Relaxed structures from a DFT study of Y on Al's site at the 1/2⟨110⟩ edge dislocation in Al (Fm-3m)

They can include metastable forms and reference structures, such as a clean host or a free molecule. Learned potentials proposed many of the starting structures, and made any amorphous part.

The defect in the dipole's cell (Al743Y), relaxed in PBEsol with the first 504 atoms held:
744
Lattice="44.2214 0 0 0.0733 27.8419 2.4589 0 0 9.8355" pbc="T T T"
Al 5.705 1.381 0.748
Al 17.616 1.38 0.744
Al 8.663 1.494 0.717
Al 11.652 1.538 0.703
Al 14.649 1.497 0.713
Al 41.128 0.952 0.814
Al 44.054 1.094 0.795
Al 2.763 1.239 0.775
Al 20.571 1.227 0.774
Al 29.549 7.71 0.784
Al 32.38 7.662 0.786
Al 35.214 7.672 0.785
Al 38.047 7.735 0.78
Al 26.724 7.805 0.781
Al 40.875 7.838 0.775
Al 23.913 7.932 0.781
Al 43.688 7.966 0.775
Al 2.254 8.104 0.787
Al 21.132 8.079 0.795
Al 18.395 8.247 0.841
Al 4.997 8.258 0.827
Al 7.69 8.405 0.917
Al 15.707 8.394 0.939
Al 10.361 8.413 1.019
Al 13.035 8.398 1.031
Al 7.086 3.719 1.524
Al 16.238 3.718 1.517
Al 10.112 3.793 1.476
Al 13.195 3.79 1.47
Al 39.597 3.172 1.621
Al 42.499 3.298 1.605
Al 1.188 3.435 1.587
Al 22.164 3.411 1.589
Al 4.118 3.578 1.564
Al 19.221 3.568 1.561
Al 30.992 10.008 1.591
Al 33.796 9.988 1.591
Al 36.602 10.023 1.591
Al 28.193 10.083 1.593
Al 39.405 10.11 1.591
Al 25.406 10.202 1.598
Al 42.198 10.234 1.595
Al 0.751 10.38 1.605
Al 22.637 10.352 1.61
Al 3.505 10.539 1.625
Al 19.889 10.521 1.634
Al 41.995 17.297 1.618
Al 0.529 17.454 1.637
Al 3.306 17.599 1.646
Al 20.097 17.596 1.641
Al 6.101 17.719 1.649
Al 17.312 17.719 1.646
Al 8.904 17.8 1.65
Al 11.71 17.828 1.65
Al 14.514 17.8 1.649
Al 6.241 10.697 1.658
Al 17.155 10.689 1.668
Al 8.977 10.79 1.696
Al 11.7 10.8 1.716
Al 14.421 10.78 1.704
Al 11.655 6.036 2.095
Al 8.524 6.027 2.199
Al 14.783 6.018 2.173
Al 5.454 5.922 2.335
Al 17.883 5.912 2.322
Al 32.364 5.342 2.441
Al 29.497 5.393 2.436
Al 35.23 5.352 2.439
Al 38.097 5.42 2.431
Al 26.625 5.492 2.425
Al 40.967 5.527 2.42
Al 23.745 5.62 2.411
Al 43.842 5.652 2.407
Al 2.512 5.784 2.388
Al 20.845 5.761 2.386
Al 37.968 12.394 2.403
Al 40.745 12.508 2.413
Al 43.51 12.657 2.426
Al 2.047 12.819 2.445
Al 21.346 12.799 2.448
Al 1.468 26.739 2.443
Al 4.394 26.88 2.424
Al 19.069 26.879 2.423
Al 7.321 27.003 2.404
Al 16.133 27.007 2.401
Al 4.802 12.976 2.467
Al 18.598 12.964 2.473
Al 7.563 13.094 2.491
Al 10.326 13.146 2.512
Al 13.083 13.143 2.515
Al 15.841 13.085 2.497
Al 43.249 19.729 2.456
Al 1.818 19.867 2.466
Al 4.633 19.992 2.464
Al 18.784 19.995 2.46
Al 7.463 20.091 2.46
Al 10.297 20.148 2.455
Al 13.13 20.15 2.454
Al 15.961 20.096 2.456
Al 42.76 26.595 2.463
Al 1.297 1.166 3.244
Al 4.233 1.311 3.221
Al 19.095 1.305 3.219
Al 7.181 1.444 3.191
Al 16.135 1.446 3.186
Al 10.153 1.526 3.166
Al 13.155 1.528 3.164
Al 30.964 7.679 3.245
Al 33.797 7.66 3.245
Al 36.631 7.697 3.241
Al 28.135 7.753 3.241
Al 39.463 7.782 3.236
Al 25.316 7.866 3.239
Al 42.284 7.9 3.233
Al 0.865 8.034 3.237
Al 22.517 8.003 3.244
Al 42.077 14.936 3.246
Al 42.591 1.023 3.263
Al 3.632 8.179 3.261
Al 19.757 8.16 3.271
Al 6.349 8.34 3.325
Al 17.047 8.333 3.343
Al 0.611 15.098 3.266
Al 20.027 15.244 3.281
Al 3.373 15.255 3.282
Al 6.145 15.385 3.292
Al 17.263 15.379 3.293
Al 8.927 15.467 3.3
Al 11.709 15.494 3.305
Al 14.488 15.464 3.302
Al 0.233 22.114 3.297
Al 3.112 22.243 3.283
Al 5.983 22.359 3.272
Al 8.851 22.444 3.263
Al 14.583 22.448 3.261
Al 17.453 22.364 3.269
Al 11.717 22.477 3.258
Al 9.027 8.428 3.433
Al 11.697 8.394 3.499
Al 14.37 8.41 3.452
Al 11.652 3.796 3.923
Al 2.65 3.506 4.036
Al 20.697 3.488 4.035
Al 17.735 3.647 4
Al 5.596 3.651 4.005
Al 8.59 3.769 3.958
Al 14.726 3.768 3.95
Al 32.394 9.991 4.05
Al 35.199 9.999 4.049
Al 38.005 10.061 4.05
Al 38.147 3.118 4.088
Al 41.047 3.233 4.072
Al 23.627 3.337 4.059
Al 43.952 3.366 4.055
Al 29.592 10.04 4.051
Al 26.798 10.138 4.054
Al 40.803 10.168 4.051
Al 24.019 10.274 4.062
Al 43.587 10.305 4.057
Al 21.261 10.434 4.079
Al 2.13 10.458 4.072
Al 4.874 10.62 4.099
Al 18.521 10.609 4.109
Al 15.787 10.747 4.146
Al 7.609 10.757 4.136
Al 43.371 17.377 4.088
Al 1.915 17.529 4.102
Al 4.702 17.663 4.107
Al 18.706 17.662 4.103
Al 7.502 17.765 4.108
Al 10.307 17.821 4.109
Al 13.113 17.821 4.108
Al 15.914 17.766 4.107
Al 42.873 24.327 4.119
Al 1.567 24.467 4.101
Al 4.472 24.598 4.084
Al 18.979 24.6 4.082
Al 7.372 24.71 4.068
Al 16.072 24.715 4.065
Al 10.271 24.779 4.057
Al 13.17 24.782 4.056
Al 10.341 10.801 4.169
Al 13.059 10.794 4.173
Al 10.096 6.039 4.586
Al 13.213 6.032 4.57
Al 6.968 5.985 4.738
Al 16.353 5.978 4.715
Al 19.376 5.836 4.822
Al 3.973 5.853 4.828
Al 11.724 27.094 4.846
Al 33.797 5.339 4.899
Al 28.062 5.438 4.89
Al 30.931 5.361 4.898
Al 36.663 5.38 4.894
Al 39.532 5.47 4.885
Al 25.187 5.554 4.878
Al 42.403 5.588 4.873
Al 1.063 5.718 4.858
Al 22.299 5.689 4.859
Al 39.358 12.445 4.867
Al 42.129 12.58 4.878
Al 0.669 12.738 4.894
Al 22.72 12.714 4.894
Al 3.424 12.899 4.914
Al 19.973 12.884 4.919
Al 6.181 13.042 4.938
Al 17.221 13.032 4.944
Al 0.419 19.799 4.922
Al 3.223 19.931 4.925
Al 6.047 20.046 4.921
Al 17.374 20.05 4.917
Al 8.88 20.126 4.916
Al 14.546 20.129 4.914
Al 11.713 20.156 4.913
Al 41.292 26.522 4.933
Al 44.226 26.667 4.911
Al 2.931 26.811 4.892
Al 20.538 26.804 4.893
Al 5.857 26.946 4.872
Al 17.601 26.947 4.871
Al 8.787 27.05 4.854
Al 14.664 27.054 4.852
Al 8.945 13.128 4.961
Al 14.462 13.121 4.967
Al 11.705 13.151 4.976
Al 8.663 1.494 5.635
Al 11.652 1.538 5.621
Al 14.649 1.497 5.631
Al 41.128 0.952 5.732
Al 44.054 1.094 5.713
Al 2.763 1.239 5.692
Al 20.571 1.227 5.692
Al 5.705 1.381 5.666
Al 17.616 1.38 5.662
Al 29.549 7.71 5.702
Al 32.38 7.662 5.704
Al 35.214 7.672 5.702
Al 38.047 7.735 5.698
Al 26.724 7.805 5.698
Al 40.875 7.838 5.693
Al 23.913 7.932 5.698
Al 43.688 7.966 5.693
Al 2.254 8.104 5.704
Al 21.132 8.079 5.712
Al 4.997 8.258 5.745
Al 40.7 14.858 5.694
Al 43.454 15.017 5.716
Al 1.99 15.178 5.734
Al 21.405 15.164 5.73
Al 4.758 15.325 5.746
Al 18.647 15.317 5.747
Al 1.674 22.179 5.749
Al 4.548 22.304 5.736
Al 18.89 22.308 5.734
Al 7.418 22.407 5.726
Al 16.018 22.412 5.723
Al 10.284 22.468 5.719
Al 13.15 22.47 5.718
Al 18.395 8.247 5.759
Al 7.69 8.405 5.835
Al 7.536 15.433 5.756
Al 15.876 15.428 5.757
Al 10.318 15.488 5.762
Al 13.099 15.486 5.763
Al 43.008 22.048 5.767
Al 10.361 8.413 5.937
Al 13.035 8.397 5.948
Al 15.707 8.394 5.856
Al 7.086 3.719 6.442
Al 16.238 3.718 6.435
Al 10.112 3.792 6.393
Al 13.195 3.789 6.388
Al 39.597 3.172 6.539
Al 42.499 3.298 6.522
Al 1.188 3.435 6.505
Al 22.164 3.411 6.507
Al 4.118 3.578 6.481
Al 19.221 3.568 6.479
Al 30.992 10.008 6.509
Al 33.796 9.988 6.508
Al 36.602 10.023 6.508
Al 28.193 10.083 6.511
Al 39.405 10.11 6.509
Al 25.406 10.202 6.516
Al 42.198 10.234 6.512
Al 0.751 10.38 6.522
Al 22.637 10.352 6.528
Al 3.505 10.539 6.543
Al 41.995 17.297 6.536
Al 5.922 24.658 6.534
Al 17.525 24.662 6.532
Al 8.822 24.752 6.52
Al 11.72 24.79 6.514
Al 14.621 24.756 6.518
Al 19.889 10.521 6.552
Al 6.241 10.697 6.576
Al 17.155 10.689 6.586
Al 8.977 10.79 6.614
Al 11.7 10.8 6.634
Al 14.421 10.78 6.622
Al 0.529 17.454 6.555
Al 3.306 17.599 6.564
Al 20.097 17.596 6.559
Al 6.101 17.719 6.567
Al 17.312 17.719 6.564
Al 8.904 17.8 6.567
Al 11.71 17.828 6.567
Al 14.514 17.8 6.566
Al 0.112 24.398 6.568
Al 3.02 24.534 6.551
Al 11.655 6.036 7.013
Al 8.525 6.027 7.116
Al 14.782 6.018 7.09
Al 17.883 5.912 7.24
Al 38.097 5.42 7.349
Al 26.625 5.492 7.343
Al 40.967 5.527 7.338
Al 23.745 5.62 7.328
Al 43.842 5.652 7.325
Al 2.512 5.784 7.306
Al 20.845 5.761 7.304
Al 5.454 5.922 7.253
Al 37.968 12.394 7.321
Al 40.745 12.508 7.331
Al 43.51 12.657 7.344
Al 4.394 26.88 7.342
Al 19.069 26.879 7.341
Al 7.321 27.003 7.321
Al 16.133 27.007 7.319
Al 10.255 27.081 7.307
Al 13.195 27.084 7.307
Al 32.364 5.342 7.358
Al 29.497 5.393 7.354
Al 35.23 5.352 7.356
Al 2.047 12.819 7.362
Al 21.346 12.799 7.365
Al 4.802 12.976 7.385
Al 18.598 12.964 7.391
Al 7.563 13.094 7.408
Al 10.326 13.146 7.43
Al 13.083 13.143 7.433
Al 15.841 13.085 7.415
Al 43.249 19.729 7.374
Al 1.818 19.867 7.383
Al 4.633 19.992 7.382
Al 18.784 19.995 7.377
Al 7.463 20.091 7.377
Al 10.297 20.148 7.373
Al 13.13 20.15 7.372
Al 15.961 20.096 7.374
Al 42.76 26.595 7.38
Al 1.468 26.739 7.361
Al 4.233 1.311 8.139
Al 19.095 1.305 8.136
Al 7.181 1.444 8.108
Al 16.135 1.446 8.104
Al 10.153 1.526 8.083
Al 13.154 1.528 8.081
Al 42.591 1.023 8.18
Al 1.297 1.166 8.161
Al 30.964 7.68 8.162
Al 33.797 7.66 8.162
Al 36.631 7.697 8.159
Al 28.135 7.753 8.158
Al 39.463 7.782 8.153
Al 25.316 7.866 8.156
Al 42.284 7.9 8.15
Al 0.865 8.034 8.155
Al 22.518 8.003 8.161
Al 3.632 8.179 8.178
Al 19.757 8.159 8.188
Al 6.349 8.34 8.242
Al 42.077 14.936 8.164
Al 0.611 15.098 8.184
Al 20.027 15.244 8.198
Al 3.373 15.255 8.199
Al 6.145 15.385 8.21
Al 17.263 15.379 8.211
Al 8.927 15.467 8.218
Al 11.709 15.494 8.223
Al 14.488 15.464 8.22
Al 0.233 22.114 8.215
Al 3.112 22.243 8.201
Al 5.983 22.359 8.19
Al 8.851 22.444 8.18
Al 14.583 22.448 8.178
Al 17.453 22.364 8.187
Al 11.717 22.477 8.176
Al 17.047 8.334 8.26
Al 9.026 8.428 8.35
Al 11.697 8.394 8.416
Al 14.37 8.41 8.369
Al 11.652 3.796 8.841
Al 17.735 3.647 8.917
Al 5.597 3.651 8.922
Al 8.59 3.769 8.875
Al 14.726 3.768 8.867
Al 38.147 3.118 9.005
Al 41.047 3.233 8.989
Al 23.627 3.337 8.976
Al 43.952 3.366 8.972
Al 2.649 3.506 8.953
Al 20.697 3.488 8.953
Al 29.592 10.04 8.968
Al 32.394 9.991 8.967
Al 35.199 9.999 8.967
Al 26.798 10.138 8.971
Al 38.005 10.061 8.967
Al 40.803 10.168 8.969
Al 24.019 10.274 8.979
Al 43.587 10.305 8.975
Al 21.261 10.434 8.996
Al 2.13 10.458 8.99
Al 4.874 10.62 9.017
Al 18.522 10.609 9.026
Al 43.371 17.377 9.005
Al 1.915 17.529 9.019
Al 4.702 17.663 9.024
Al 18.706 17.662 9.021
Al 7.502 17.765 9.025
Al 10.307 17.821 9.026
Al 13.113 17.821 9.025
Al 15.914 17.766 9.024
Al 42.874 24.327 9.037
Al 1.567 24.467 9.018
Al 4.472 24.598 9.001
Al 18.979 24.6 8.999
Al 7.372 24.71 8.985
Al 16.072 24.715 8.983
Al 10.271 24.779 8.975
Al 13.17 24.782 8.974
Al 15.787 10.747 9.063
Al 7.609 10.757 9.053
Al 10.341 10.801 9.086
Al 13.059 10.794 9.09
Al 10.095 6.039 9.503
Al 13.213 6.032 9.488
Al 16.352 5.978 9.631
Al 19.376 5.836 9.739
Al 3.973 5.853 9.745
Al 6.968 5.985 9.654
Al 33.797 5.339 9.816
Al 28.062 5.438 9.807
Al 30.931 5.361 9.815
Al 36.663 5.38 9.811
Al 39.532 5.47 9.802
Al 25.187 5.554 9.795
Al 42.403 5.588 9.79
Al 1.063 5.718 9.775
Al 22.299 5.689 9.777
Al 39.358 12.445 9.784
Al 42.129 12.58 9.795
Al 0.669 12.738 9.811
Al 22.72 12.714 9.812
Al 3.424 12.899 9.832
Al 19.973 12.884 9.837
Al 0.419 19.799 9.839
Al 3.223 19.932 9.842
Al 6.047 20.046 9.838
Al 17.374 20.05 9.834
Al 8.88 20.126 9.833
Al 14.546 20.129 9.831
Al 11.713 20.156 9.83
Al 44.226 26.667 9.828
Al 2.931 26.811 9.81
Al 20.538 26.804 9.81
Al 5.857 26.946 9.79
Al 17.601 26.948 9.788
Al 8.787 27.05 9.771
Al 11.724 27.094 9.764
Al 14.664 27.054 9.77
Al 6.181 13.042 9.855
Al 17.221 13.032 9.861
Al 8.945 13.128 9.878
Al 14.462 13.122 9.884
Al 11.705 13.151 9.893
Al 41.292 26.522 9.85
Al 40.7 14.858 10.611
Al 43.454 15.017 10.633
Al 21.405 15.164 10.648
Al 7.418 22.407 10.643
Al 16.018 22.412 10.64
Al 10.284 22.468 10.636
Al 13.15 22.47 10.635
Al 1.99 15.178 10.651
Al 4.758 15.325 10.664
Al 18.647 15.317 10.664
Al 7.536 15.433 10.673
Al 15.876 15.428 10.674
Al 10.318 15.488 10.68
Al 13.099 15.486 10.681
Al 43.008 22.048 10.684
Al 1.674 22.179 10.666
Al 4.548 22.304 10.654
Al 18.89 22.308 10.651
Al 17.525 24.662 11.449
Al 8.822 24.751 11.437
Al 11.72 24.79 11.431
Al 14.621 24.756 11.435
Al 0.112 24.398 11.485
Al 3.02 24.534 11.468
Al 5.922 24.658 11.452
Al 10.255 27.081 12.225
Al 13.195 27.084 12.224
Al 32.336 0.718 0.837
Al 29.395 0.789 0.824
Al 35.286 0.761 0.842
Al 38.209 0.833 0.828
Al 26.446 0.935 0.813
Al 23.509 1.075 0.794
Al 33.789 17.003 1.528
Al 30.9 3.05 1.63
Al 33.798 3.03 1.636
Al 27.999 3.143 1.62
Al 36.701 3.081 1.634
Al 25.084 3.271 1.608
Al 31.07 16.952 1.558
Al 36.518 17.028 1.556
Al 28.325 17.093 1.579
Al 39.255 17.14 1.591
Al 25.601 17.27 1.622
Al 22.861 17.443 1.635
Al 32.436 19.372 2.263
Al 35.11 19.381 2.254
Al 32.405 12.315 2.399
Al 35.19 12.327 2.398
Al 29.624 12.369 2.405
Al 26.85 12.475 2.413
Al 24.093 12.629 2.427
Al 29.742 19.273 2.423
Al 37.786 19.433 2.351
Al 27.075 19.538 2.441
Al 40.494 19.579 2.423
Al 21.999 26.731 2.444
Al 24.36 19.716 2.462
Al 21.588 19.864 2.463
Al 30.887 26.306 2.494
Al 33.936 26.311 2.528
Al 36.883 26.347 2.505
Al 27.88 26.448 2.489
Al 39.832 26.46 2.485
Al 24.941 26.582 2.463
Al 22.04 1.15 3.244
Al 33.797 14.649 3.192
Al 31.036 14.659 3.213
Al 36.56 14.691 3.202
Al 28.274 14.752 3.226
Al 39.322 14.791 3.225
Al 25.521 14.905 3.243
Al 30.866 0.742 3.285
Al 33.793 0.715 3.291
Al 27.936 0.848 3.271
Al 36.75 0.791 3.296
Al 39.671 0.89 3.28
Al 24.977 1.003 3.262
Al 22.777 15.079 3.264
Al 26.074 21.96 3.335
Al 41.561 21.978 3.318
Al 23.188 22.11 3.305
Al 20.321 22.244 3.282
Al 38.612 21.852 3.387
Al 28.926 21.758 3.488
Al 35.56 21.778 3.502
Al 32.567 21.748 3.701
Al 29.7 17.003 4.043
Al 32.428 16.987 3.995
Al 35.151 17.003 3.996
Al 37.884 17.076 4.03
Al 30.782 23.9 4.047
Al 32.348 3.028 4.092
Al 35.245 3.041 4.092
Al 29.453 3.087 4.083
Al 26.545 3.2 4.07
Al 26.962 17.17 4.07
Al 40.621 17.219 4.064
Al 24.229 17.354 4.092
Al 21.479 17.522 4.098
Al 39.95 24.189 4.144
Al 24.807 24.313 4.116
Al 21.881 24.463 4.103
Al 34.006 24.037 4.243
Al 36.979 24.068 4.166
Al 27.734 24.173 4.173
Al 33.793 19.375 4.707
Al 31.119 19.361 4.759
Al 36.452 19.386 4.758
Al 39.136 19.503 4.848
Al 31.015 12.332 4.864
Al 33.797 12.314 4.856
Al 28.235 12.414 4.869
Al 36.581 12.352 4.859
Al 25.47 12.549 4.878
Al 28.422 19.416 4.884
Al 25.725 19.626 4.922
Al 41.866 19.654 4.903
Al 22.978 19.791 4.926
Al 20.188 19.932 4.921
Al 32.366 26.239 4.943
Al 29.412 26.327 4.934
Al 26.413 26.51 4.931
Al 23.473 26.654 4.91
Al 35.412 26.318 4.979
Al 38.355 26.395 4.952
Al 32.332 0.723 5.746
Al 35.273 0.745 5.748
Al 29.4 0.793 5.734
Al 38.21 0.836 5.748
Al 26.451 0.929 5.722
Al 23.509 1.076 5.713
Al 32.42 14.645 5.656
Al 29.654 14.691 5.682
Al 35.182 14.658 5.65
Al 37.941 14.733 5.672
Al 26.896 14.823 5.695
Al 24.152 14.994 5.717
Al 40.099 21.912 5.801
Al 24.651 22.037 5.781
Al 21.757 22.178 5.753
Al 30.708 21.772 5.936
Al 37.081 21.796 5.912
Al 27.575 21.883 5.866
Al 34.019 21.758 6.081
Al 30.901 3.048 6.548
Al 28.001 3.138 6.537
Al 36.698 3.077 6.549
Al 25.084 3.27 6.524
Al 31.072 16.992 6.457
Al 33.8 16.977 6.453
Al 36.521 17.025 6.471
Al 28.337 17.088 6.513
Al 39.255 17.141 6.506
Al 25.605 17.274 6.543
Al 33.796 3.026 6.552
Al 22.859 17.444 6.555
Al 32.352 23.989 6.606
Al 29.289 24.087 6.598
Al 38.465 24.12 6.612
Al 26.271 24.243 6.591
Al 41.417 24.258 6.59
Al 23.347 24.387 6.568
Al 20.428 24.533 6.553
Al 35.494 24.039 6.665
Al 32.475 19.354 7.146
Al 29.8 19.389 7.245
Al 35.139 19.37 7.184
Al 32.405 12.312 7.316
Al 35.191 12.323 7.315
Al 29.624 12.362 7.324
Al 26.849 12.476 7.332
Al 24.093 12.632 7.345
Al 37.802 19.426 7.266
Al 40.499 19.578 7.342
Al 27.123 19.556 7.378
Al 24.381 19.719 7.389
Al 21.594 19.863 7.382
Al 30.894 26.293 7.406
Al 33.894 26.275 7.41
Al 27.897 26.432 7.383
Al 36.893 26.352 7.424
Al 39.83 26.457 7.401
Al 24.933 26.584 7.377
Al 22 26.729 7.361
Al 33.806 14.632 8.107
Al 28.27 14.744 8.146
Al 31.038 14.661 8.125
Al 36.562 14.69 8.122
Al 39.322 14.79 8.14
Al 33.812 0.727 8.216
Al 30.866 0.751 8.203
Al 36.741 0.784 8.207
Al 27.92 0.857 8.194
Al 39.67 0.891 8.199
Al 24.981 1.001 8.177
Al 22.041 1.15 8.163
Al 25.525 14.916 8.165
Al 22.78 15.083 8.183
Al 41.561 21.979 8.238
Al 23.202 22.108 8.219
Al 20.324 22.243 8.201
Al 38.613 21.846 8.296
Al 29.157 21.859 8.31
Al 26.121 21.975 8.274
Al 32.334 21.777 8.385
Al 35.515 21.771 8.479
Al 29.691 17.018 8.935
Al 32.457 16.953 8.904
Al 35.163 17.003 8.922
Al 32.35 3.025 9.015
Al 35.25 3.048 9.011
Al 29.451 3.084 9.007
Al 26.542 3.204 8.989
Al 37.891 17.071 8.951
Al 26.974 17.196 8.989
Al 40.624 17.216 8.983
Al 24.239 17.366 9.007
Al 21.482 17.521 9.017
Al 27.751 24.177 9.031
Al 24.799 24.323 9.038
Al 21.885 24.46 9.017
Al 33.927 24.017 9.077
Al 30.83 24.072 9.107
Al 36.991 24.072 9.093
Al 39.947 24.186 9.056
Al 31.157 19.209 9.601
Al 33.792 19.429 9.604
Al 36.463 19.376 9.68
Al 31.015 12.337 9.779
Al 33.799 12.308 9.776
Al 28.235 12.41 9.787
Al 36.581 12.354 9.776
Al 25.47 12.551 9.795
Al 28.522 19.527 9.795
Al 39.142 19.498 9.772
Al 25.778 19.646 9.837
Al 41.867 19.655 9.821
Al 22.992 19.791 9.84
Al 20.193 19.931 9.839
Al 29.378 26.376 9.849
Al 26.408 26.511 9.84
Al 23.468 26.657 9.83
Al 32.412 26.297 9.872
Al 35.4 26.306 9.876
Al 38.362 26.399 9.873
Al 32.424 14.644 10.574
Al 29.651 14.698 10.593
Al 35.181 14.664 10.573
Al 37.943 14.733 10.591
Al 26.894 14.823 10.61
Al 24.15 14.993 10.63
Al 40.095 21.913 10.719
Al 24.64 22.038 10.691
Al 21.76 22.176 10.666
Al 37.112 21.802 10.818
Al 27.588 21.919 10.756
Al 33.978 21.797 10.949
Y 30.794 21.733 11.008
Al 35.488 24.042 11.547
Al 38.478 24.129 11.537
Al 26.262 24.248 11.5
Al 29.166 24.163 11.528
Al 41.414 24.257 11.504
Al 23.335 24.391 11.488
Al 20.43 24.532 11.467
Al 32.52 24.105 11.594
